Relaxed structures from a DFT study of Mn on W's site at the 1/2⟨111⟩ screw dislocation in W (Im-3m)

They can include metastable forms and reference structures, such as a clean host or a free molecule. Learned potentials proposed many of the starting structures, and made any amorphous part.

The defect in the dipole's cell (MnW692, net moment 1.9 μB), relaxed in PBEsol with the first 510 atoms held:
693
Lattice="27.0911 -24.573 1.3645 27.0911 24.573 -1.3645 0 0 8.1959" pbc="T T T"
W 27.739 21.22 -1.048
W 14.846 12.286 -0.56
W 38.057 12.286 -0.622
W 18.725 10.058 -0.394
W 34.188 10.056 -0.444
W 18.725 14.513 -0.394
W 34.188 14.516 -0.444
W 18.73 5.598 -0.292
W 22.596 7.825 -0.271
W 30.321 7.82 -0.297
W 26.46 10.053 -0.285
W 22.595 12.285 -0.315
W 30.324 12.285 -0.341
W 26.46 14.517 -0.285
W 22.596 16.746 -0.27
W 30.321 16.75 -0.297
W 30.312 3.35 -0.165
W 26.457 5.587 -0.202
W 26.457 18.983 -0.201
W 30.312 21.222 -0.164
W 18.73 1.13 -0.056
W 9.648 3.382 -0.082
W 22.593 3.359 -0.137
W 26.447 1.117 -0.048
W 26.448 23.455 -0.047
W 9.663 7.834 0.073
W 18.719 -3.354 0.215
W 14.889 -1.138 0.218
W 13.558 5.616 0.33
W 13.552 10.061 0.293
W 4.501 -1.111 0.377
W 36.767 14.515 0.355
W 14.84 -5.6 0.491
W 8.349 1.134 0.536
W 17.436 7.83 0.506
W 32.897 7.823 0.546
W 17.432 12.285 0.46
W 32.9 12.285 0.502
W 32.897 16.749 0.546
W 38.052 -10.062 0.614
W 4.494 3.365 0.618
W 21.306 10.056 0.584
W 29.036 10.053 0.603
W 25.172 12.285 0.616
W 21.306 14.514 0.584
W 29.035 14.518 0.603
W 13.577 1.143 0.677
W 17.444 3.369 0.681
W 21.307 5.595 0.679
W 29.031 5.586 0.688
W 25.172 7.822 0.658
W 25.172 16.748 0.659
W 29.031 18.985 0.689
W 10.966 -7.831 0.756
W 10.956 -3.378 0.835
W 25.167 3.355 0.781
W 25.166 21.217 0.783
W 21.302 1.125 0.865
W 29.02 1.113 0.852
W 8.365 5.604 0.854
W 7.092 -5.594 1.009
W 29.011 -3.359 1.044
W 17.446 -1.116 1.026
W 25.157 -1.118 0.955
W 25.147 -18.984 1.107
W 25.147 -5.588 1.108
W 21.292 -3.351 1.072
W 12.257 3.415 1.137
W 12.257 7.837 1.137
W 32.874 -18.973 1.198
W 29.008 -16.746 1.177
W 25.144 -14.517 1.191
W 21.28 -12.286 1.248
W 29.009 -12.286 1.222
W 25.144 -10.054 1.192
W 21.283 -7.821 1.204
W 29.009 -7.825 1.177
W 32.874 -5.599 1.199
W 7.067 -1.116 1.246
W 32.879 -14.514 1.3
W 32.879 -10.059 1.301
W 17.422 -5.593 1.263
W 16.141 10.059 1.327
W 35.477 12.286 1.317
W 16.141 14.512 1.328
W 17.416 -10.056 1.35
W 13.556 -3.378 1.437
W 3.211 1.126 1.408
W 16.149 5.603 1.419
W 35.476 16.746 1.351
W 13.547 -12.287 1.528
W 36.758 -12.287 1.467
W 13.547 -7.831 1.515
W 20.017 7.828 1.501
W 23.884 10.054 1.53
W 31.611 10.053 1.461
W 20.015 12.285 1.454
W 27.748 12.285 1.518
W 23.884 14.516 1.531
W 31.611 14.518 1.461
W 10.935 1.141 1.594
W 7.069 3.37 1.591
W 23.882 5.591 1.617
W 31.605 5.588 1.551
W 27.747 7.82 1.56
W 27.747 16.75 1.561
W 23.882 18.98 1.618
W 31.605 18.983 1.552
W 40.643 -10.062 1.658
W 16.163 1.133 1.737
W 20.019 3.365 1.655
W 27.739 3.351 1.683
W 27.739 21.22 1.684
W 9.673 -5.6 1.781
W 23.876 1.121 1.778
W 27.728 -23.452 1.859
W 20.012 -1.111 1.896
W 27.729 -1.121 1.861
W 10.956 5.617 1.943
W 27.721 -18.98 2.021
W 27.722 -5.591 2.021
W 23.865 -3.352 1.955
W 31.585 -3.365 1.984
W 23.857 -16.751 2.078
W 31.587 -16.744 2.137
W 27.72 -14.516 2.108
W 23.856 -12.286 2.12
W 27.72 -10.055 2.108
W 23.857 -7.821 2.079
W 31.587 -7.828 2.138
W 19.999 -5.588 2.088
W 5.793 -3.355 2.058
W 16.145 -3.365 2.138
W 9.624 -1.138 2.056
W 38.057 12.286 2.11
W 31.589 -12.286 2.185
W 19.993 -10.054 2.177
W 1.929 -1.114 2.218
W 14.85 7.834 2.201
W 14.846 12.286 2.172
W 35.463 -14.513 2.311
W 16.127 -12.286 2.321
W 35.463 -10.06 2.311
W 16.128 -7.826 2.288
W 5.783 1.13 2.329
W 18.725 10.058 2.338
W 34.188 10.056 2.288
W 18.725 14.513 2.338
W 34.188 14.516 2.288
W 14.865 3.382 2.354
W 18.73 5.598 2.44
W 30.321 7.82 2.435
W 26.46 10.053 2.447
W 22.595 12.285 2.417
W 30.324 12.285 2.391
W 26.46 14.517 2.447
W 30.321 16.75 2.435
W 39.348 -12.287 2.501
W 12.256 -10.059 2.502
W 12.257 -5.603 2.502
W 12.258 -1.144 2.499
W 26.457 5.587 2.53
W 22.596 7.825 2.461
W 22.596 16.746 2.462
W 26.457 18.983 2.531
W 9.648 3.382 2.65
W 22.593 3.359 2.595
W 30.312 3.35 2.567
W 30.312 21.222 2.568
W 18.73 1.13 2.676
W 26.447 1.117 2.684
W 26.448 23.455 2.685
W 22.584 -1.114 2.787
W 30.302 -1.126 2.774
W 9.663 7.834 2.805
W 26.437 -21.217 2.856
W 8.368 -3.366 2.867
W 18.719 -3.354 2.947
W 26.438 -3.355 2.857
W 30.297 -18.976 2.959
W 26.432 -16.749 2.979
W 22.568 -14.518 3.035
W 26.432 -12.285 3.023
W 22.568 -10.053 3.035
W 26.432 -7.823 2.98
W 22.573 -5.587 2.95
W 30.297 -5.596 2.959
W 14.889 -1.138 2.95
W 13.552 10.061 3.025
W 34.168 -16.743 3.132
W 30.298 -14.515 3.054
W 18.704 -12.286 3.137
W 30.298 -10.057 3.055
W 18.707 -7.823 3.093
W 34.168 -7.831 3.133
W 4.501 -1.111 3.109
W 13.558 5.616 3.062
W 36.767 14.515 3.087
W 34.172 -12.286 3.178
W 14.84 -5.6 3.223
W 17.436 7.83 3.238
W 17.432 12.285 3.192
W 32.9 12.285 3.234
W 38.052 -14.512 3.345
W 14.837 -10.058 3.283
W 38.052 -10.062 3.346
W 8.349 1.134 3.268
W 32.897 7.823 3.278
W 21.306 10.056 3.316
W 29.036 10.053 3.335
W 25.172 12.285 3.348
W 21.306 14.514 3.316
W 29.035 14.518 3.335
W 32.897 16.749 3.278
W 13.577 1.143 3.409
W 4.494 3.365 3.35
W 17.444 3.369 3.413
W 21.307 5.595 3.411
W 29.031 5.586 3.42
W 25.172 7.822 3.39
W 25.172 16.748 3.391
W 29.031 18.985 3.421
W 10.966 -7.831 3.488
W 25.167 3.355 3.513
W 25.166 21.217 3.515
W 10.956 -3.378 3.567
W 21.302 1.125 3.597
W 29.02 1.113 3.584
W 8.365 5.604 3.586
W 7.092 -5.594 3.741
W 25.157 -1.118 3.687
W 29.011 -21.213 3.774
W 25.147 -18.984 3.839
W 25.147 -5.588 3.84
W 21.292 -3.351 3.804
W 29.011 -3.359 3.776
W 17.446 -1.116 3.758
W 32.874 -18.973 3.93
W 29.008 -16.746 3.909
W 25.144 -14.517 3.923
W 25.144 -10.054 3.924
W 21.283 -7.821 3.936
W 29.009 -7.825 3.909
W 32.874 -5.599 3.931
W 12.257 3.415 3.869
W 12.257 7.837 3.869
W 32.879 -14.514 4.032
W 21.28 -12.286 3.98
W 29.009 -12.286 3.954
W 32.879 -10.059 4.033
W 17.422 -5.593 3.995
W 7.067 -1.116 3.978
W 35.477 12.286 4.049
W 17.416 -10.056 4.082
W 3.211 1.126 4.14
W 16.141 10.059 4.059
W 16.141 14.512 4.06
W 35.476 16.746 4.083
W 36.758 -12.287 4.199
W 13.547 -7.831 4.247
W 13.556 -3.378 4.169
W 16.149 5.603 4.151
W 20.017 7.828 4.233
W 31.611 10.053 4.193
W 20.015 12.285 4.186
W 31.611 14.518 4.193
W 13.547 -12.287 4.26
W 10.935 1.141 4.326
W 7.069 3.37 4.323
W 23.882 5.591 4.349
W 31.605 5.588 4.283
W 27.747 7.82 4.292
W 23.884 10.054 4.262
W 27.748 12.285 4.25
W 23.884 14.516 4.263
W 27.747 16.75 4.293
W 31.605 18.983 4.283
W 40.643 -10.062 4.39
W 20.019 3.365 4.387
W 27.739 3.351 4.415
W 23.882 18.98 4.35
W 27.739 21.22 4.416
W 9.673 -5.6 4.513
W 16.163 1.133 4.469
W 23.876 1.121 4.51
W 27.728 -23.452 4.591
W 20.012 -1.111 4.628
W 27.729 -1.121 4.593
W 23.865 -3.352 4.687
W 31.585 -3.365 4.716
W 10.956 5.617 4.675
W 27.721 -18.98 4.753
W 23.857 -16.751 4.81
W 27.72 -14.516 4.84
W 27.72 -10.055 4.84
W 23.857 -7.821 4.811
W 19.999 -5.588 4.82
W 27.722 -5.591 4.753
W 5.793 -3.355 4.79
W 9.624 -1.138 4.788
W 38.057 12.286 4.842
W 31.587 -16.744 4.869
W 23.856 -12.286 4.852
W 31.589 -12.286 4.917
W 19.993 -10.054 4.909
W 31.587 -7.828 4.87
W 16.145 -3.365 4.87
W 14.85 7.834 4.933
W 14.846 12.286 4.904
W 35.463 -14.513 5.043
W 35.463 -10.06 5.043
W 16.128 -7.827 5.02
W 1.929 -1.114 4.95
W 34.188 10.056 5.02
W 34.188 14.516 5.02
W 16.127 -12.286 5.053
W 5.783 1.13 5.061
W 14.865 3.382 5.086
W 18.725 10.058 5.07
W 22.595 12.285 5.149
W 30.324 12.285 5.123
W 18.725 14.513 5.07
W 39.348 -12.287 5.233
W 12.256 -10.059 5.234
W 12.257 -5.603 5.234
W 12.258 -1.144 5.231
W 18.73 5.598 5.172
W 22.596 7.825 5.193
W 30.321 7.82 5.167
W 26.46 10.053 5.179
W 26.46 14.517 5.179
W 22.596 16.746 5.194
W 30.321 16.75 5.167
W 22.593 3.359 5.327
W 30.312 3.35 5.299
W 26.457 5.587 5.262
W 26.457 18.983 5.263
W 30.312 21.222 5.3
W 18.73 1.13 5.408
W 26.447 1.117 5.416
W 9.648 3.382 5.382
W 26.448 23.455 5.417
W 22.584 -1.114 5.519
W 30.302 -1.126 5.506
W 9.663 7.834 5.537
W 26.437 -21.217 5.588
W 8.368 -3.366 5.599
W 26.438 -3.355 5.589
W 30.297 -18.976 5.691
W 26.432 -16.749 5.711
W 26.432 -7.823 5.712
W 22.573 -5.587 5.682
W 30.297 -5.596 5.691
W 18.719 -3.354 5.679
W 14.889 -1.138 5.682
W 22.568 -14.518 5.767
W 30.298 -14.515 5.786
W 26.432 -12.285 5.755
W 22.568 -10.053 5.767
W 30.298 -10.057 5.786
W 18.707 -7.823 5.825
W 4.501 -1.111 5.841
W 13.558 5.616 5.794
W 13.552 10.061 5.757
W 36.767 14.515 5.819
W 34.168 -16.743 5.864
W 18.704 -12.286 5.869
W 34.172 -12.286 5.91
W 34.168 -7.831 5.865
W 17.432 12.285 5.924
W 14.837 -10.058 6.015
W 14.84 -5.6 5.955
W 8.349 1.134 6
W 17.436 7.83 5.97
W 32.897 7.823 6.01
W 21.306 10.056 6.048
W 32.9 12.285 5.966
W 21.306 14.514 6.048
W 32.897 16.749 6.01
W 38.052 -14.512 6.077
W 38.052 -10.062 6.078
W 13.577 1.143 6.141
W 4.494 3.365 6.082
W 17.444 3.369 6.145
W 21.307 5.595 6.143
W 25.172 7.822 6.122
W 29.036 10.053 6.067
W 25.172 12.285 6.08
W 29.035 14.518 6.067
W 25.172 16.748 6.123
W 10.966 -7.831 6.22
W 25.167 3.355 6.245
W 29.031 5.586 6.152
W 29.031 18.985 6.153
W 25.166 21.217 6.247
W 10.956 -3.378 6.299
W 21.302 1.125 6.329
W 29.02 1.113 6.316
W 8.365 5.604 6.318
W 25.157 -1.118 6.419
W 29.011 -21.213 6.506
W 7.092 -5.594 6.473
W 21.292 -3.351 6.536
W 29.011 -3.359 6.508
W 17.446 -1.116 6.49
W 25.147 -18.984 6.571
W 29.008 -16.746 6.641
W 29.009 -7.825 6.641
W 25.147 -5.588 6.572
W 12.257 3.415 6.601
W 12.257 7.837 6.601
W 32.874 -18.973 6.662
W 25.144 -14.517 6.655
W 21.28 -12.286 6.712
W 29.009 -12.286 6.686
W 25.144 -10.054 6.655
W 21.283 -7.821 6.668
W 17.422 -5.593 6.727
W 32.874 -5.599 6.663
W 7.067 -1.116 6.71
W 32.879 -14.514 6.764
W 17.416 -10.056 6.814
W 32.879 -10.059 6.765
W 16.141 10.059 6.791
W 35.477 12.286 6.781
W 16.141 14.512 6.792
W 35.476 16.746 6.815
W 36.758 -12.287 6.931
W 13.556 -3.378 6.901
W 3.211 1.126 6.872
W 16.149 5.603 6.883
W 31.611 10.053 6.925
W 20.015 12.285 6.918
W 31.611 14.518 6.926
W 13.547 -12.287 6.992
W 13.547 -7.831 6.979
W 31.605 5.588 7.015
W 20.017 7.828 6.965
W 27.747 7.82 7.024
W 23.884 10.054 6.994
W 27.748 12.285 6.982
W 23.884 14.516 6.995
W 27.747 16.75 7.025
W 31.605 18.983 7.016
W 40.643 -10.062 7.122
W 10.935 1.141 7.058
W 7.069 3.37 7.055
W 20.019 3.365 7.119
W 27.739 3.351 7.147
W 23.882 5.591 7.081
W 23.882 18.98 7.082
W 9.673 -5.6 7.245
W 16.163 1.133 7.201
W 23.876 1.121 7.242
W 27.728 -23.452 7.323
W 27.729 -1.121 7.325
W 23.865 -3.352 7.419
W 31.585 -3.365 7.448
W 20.012 -1.111 7.36
W 10.956 5.617 7.407
W 27.721 -18.98 7.485
W 23.857 -16.751 7.542
W 23.857 -7.821 7.543
W 27.722 -5.591 7.485
W 5.793 -3.355 7.522
W 9.624 -1.138 7.52
W 31.587 -16.744 7.601
W 27.72 -14.516 7.572
W 23.856 -12.286 7.584
W 31.589 -12.286 7.649
W 19.993 -10.054 7.641
W 27.72 -10.055 7.572
W 31.587 -7.828 7.602
W 19.999 -5.588 7.552
W 16.145 -3.365 7.602
W 1.929 -1.114 7.682
W 14.85 7.834 7.665
W 35.463 -14.513 7.775
W 16.127 -12.286 7.785
W 35.463 -10.06 7.775
W 16.128 -7.827 7.752
W 5.783 1.13 7.793
W 14.865 3.382 7.819
W 39.348 -12.287 7.966
W 12.256 -10.059 7.966
W 12.257 -5.603 7.966
W 12.258 -1.144 7.963
W 30.302 -1.126 8.238
W 26.437 -21.217 8.32
W 8.368 -3.366 8.331
W 26.438 -3.355 8.321
W 22.584 -1.114 8.251
W 30.297 -18.976 8.423
W 26.432 -16.749 8.443
W 26.432 -7.823 8.444
W 22.573 -5.587 8.414
W 30.297 -5.596 8.423
W 22.568 -14.518 8.499
W 30.298 -14.515 8.518
W 26.432 -12.285 8.487
W 22.568 -10.053 8.499
W 30.298 -10.057 8.519
W 34.168 -16.743 8.596
W 18.704 -12.286 8.601
W 34.172 -12.286 8.642
W 18.707 -7.823 8.557
W 34.168 -7.831 8.597
W 14.837 -10.058 8.748
W 38.052 -14.512 8.809
W 29.011 -21.213 9.238
W 44.511 5.589 -0.097
W 40.65 3.355 0.092
W 34.163 -3.369 0.226
W 38.041 -1.146 0.231
W 40.639 7.824 0.158
W 47.105 -3.362 0.283
W 43.239 -1.096 0.337
W 50.965 -1.122 0.411
W 36.767 5.595 0.425
W 36.768 10.056 0.358
W 47.096 1.111 0.527
W 38.05 -5.609 0.57
W 36.713 1.133 0.699
W 32.886 3.353 0.696
W 47.088 5.588 0.725
W 21.305 18.978 0.677
W 41.941 -7.832 0.83
W 43.23 3.354 0.771
W 43.217 7.821 0.928
W 41.953 -3.369 0.966
W 32.876 -1.131 0.965
W 45.818 -5.596 1.066
W 39.348 10.056 1.141
W 21.282 -16.752 1.204
W 49.682 -3.359 1.227
W 39.307 1.146 1.221
W 39.348 5.599 1.152
W 36.742 -3.38 1.281
W 45.81 -1.125 1.299
W 17.415 -14.518 1.352
W 36.755 -7.833 1.436
W 49.67 1.113 1.419
W 35.478 7.824 1.355
W 41.962 1.13 1.543
W 35.459 3.363 1.511
W 20.016 16.745 1.5
W 45.807 3.352 1.582
W 40.65 -5.612 1.687
W 31.593 1.11 1.745
W 44.526 -7.829 1.867
W 35.443 -1.135 1.906
W 41.928 5.589 1.868
W 41.928 10.055 1.922
W 23.864 -21.221 1.955
W 44.527 -3.359 2.03
W 40.66 -1.145 1.978
W 38.059 7.825 2.132
W 19.992 -14.519 2.178
W 35.457 -5.602 2.218
W 48.388 -1.126 2.227
W 38.045 3.377 2.225
W 52.246 1.117 2.32
W 44.52 1.116 2.385
W 48.38 3.349 2.437
W 34.184 5.592 2.381
W 39.348 -7.836 2.498
W 39.346 -3.412 2.49
W 34.16 1.114 2.619
W 44.508 5.585 2.634
W 43.238 -5.601 2.774
W 40.647 3.366 2.824
W 40.638 7.825 2.891
W 22.572 -18.987 2.95
W 34.161 -3.369 2.959
W 47.105 -3.363 3.014
W 38.023 -1.146 2.964
W 18.705 -16.752 3.096
W 43.244 -1.128 3.084
W 50.964 -1.122 3.142
W 36.768 10.055 3.09
W 36.767 5.596 3.16
W 38.046 -5.614 3.303
W 47.094 1.111 3.258
W 36.718 1.135 3.433
W 32.887 3.352 3.429
W 21.306 18.977 3.409
W 43.228 3.35 3.512
W 47.087 5.587 3.456
W 41.941 -7.833 3.562
W 41.954 -3.384 3.699
W 32.876 -1.13 3.698
W 43.217 7.821 3.66
W 45.818 -5.596 3.798
W 21.282 -16.752 3.937
W 39.336 1.137 3.945
W 39.353 5.59 3.888
W 39.349 10.056 3.873
W 36.739 -3.38 4.014
W 49.682 -3.36 3.959
W 45.811 -1.128 4.033
W 17.415 -14.519 4.085
W 35.478 7.824 4.087
W 36.754 -7.834 4.168
W 49.672 1.113 4.151
W 35.464 3.363 4.243
W 20.016 16.745 4.232
W 45.807 3.352 4.313
W 40.647 -5.615 4.419
W 41.964 1.126 4.352
W 31.594 1.111 4.477
W 44.526 -7.829 4.599
W 35.444 -1.133 4.639
W 41.93 5.587 4.601
W 23.863 -21.221 4.686
W 40.653 -1.175 4.703
W 41.928 10.055 4.654
W 44.531 -3.367 4.766
W 19.992 -14.519 4.911
W 38.06 7.825 4.864
W 35.456 -5.602 4.951
W 48.388 -1.126 4.959
W 38.059 3.368 4.959
W 44.525 1.116 5.126
W 52.246 1.117 5.052
W 34.185 5.591 5.113
W 39.347 -7.837 5.231
W 39.342 -3.415 5.224
W 48.38 3.35 5.169
W 34.167 1.114 5.351
W 44.51 5.587 5.365
W 43.237 -5.6 5.509
W 40.673 3.343 5.571
W 40.639 7.824 5.622
W 22.572 -18.986 5.682
W 34.162 -3.369 5.692
W 47.105 -3.362 5.747
W 38.033 -1.13 5.696
W 18.704 -16.753 5.828
W 43.237 -1.12 5.816
W 36.768 10.056 5.822
W 50.964 -1.122 5.874
W 36.769 5.594 5.892
W 38.047 -5.614 6.038
W 47.099 1.111 5.99
W 21.306 18.978 6.141
W 36.739 1.137 6.165
W 43.237 3.349 6.247
W 32.888 3.352 6.16
W 47.088 5.588 6.188
W 41.94 -7.832 6.295
W 41.951 -3.372 6.434
W 32.876 -1.131 6.429
W 43.218 7.82 6.392
W 45.819 -5.597 6.531
W 39.354 5.592 6.616
W 39.349 10.056 6.605
W 21.282 -16.752 6.668
W 36.744 -3.376 6.746
W 49.682 -3.359 6.691
W 39.422 1.132 6.673
W 17.415 -14.518 6.816
W 45.813 -1.124 6.764
W 35.478 7.824 6.819
W 36.755 -7.833 6.901
W 49.672 1.113 6.883
Mn 42.072 1.187 7.044
W 35.465 3.36 6.973
W 45.808 3.353 7.045
W 20.016 16.745 6.964
W 40.648 -5.609 7.152
W 31.594 1.111 7.208
W 44.526 -7.829 7.331
W 41.932 5.589 7.332
W 23.864 -21.221 7.418
W 35.449 -1.133 7.369
W 40.697 -1.072 7.446
W 41.928 10.055 7.386
W 44.529 -3.359 7.498
W 19.992 -14.52 7.642
W 38.059 7.826 7.595
W 35.457 -5.602 7.682
W 48.387 -1.125 7.691
W 38.054 3.368 7.687
W 44.524 1.124 7.846
W 52.245 1.117 7.785
W 34.185 5.59 7.845
W 48.381 3.35 7.901
W 39.348 -7.835 7.963
W 39.358 -3.396 7.954
W 34.161 1.115 8.08
W 43.238 -5.598 8.239
W 22.572 -18.986 8.414
W 18.705 -16.752 8.559
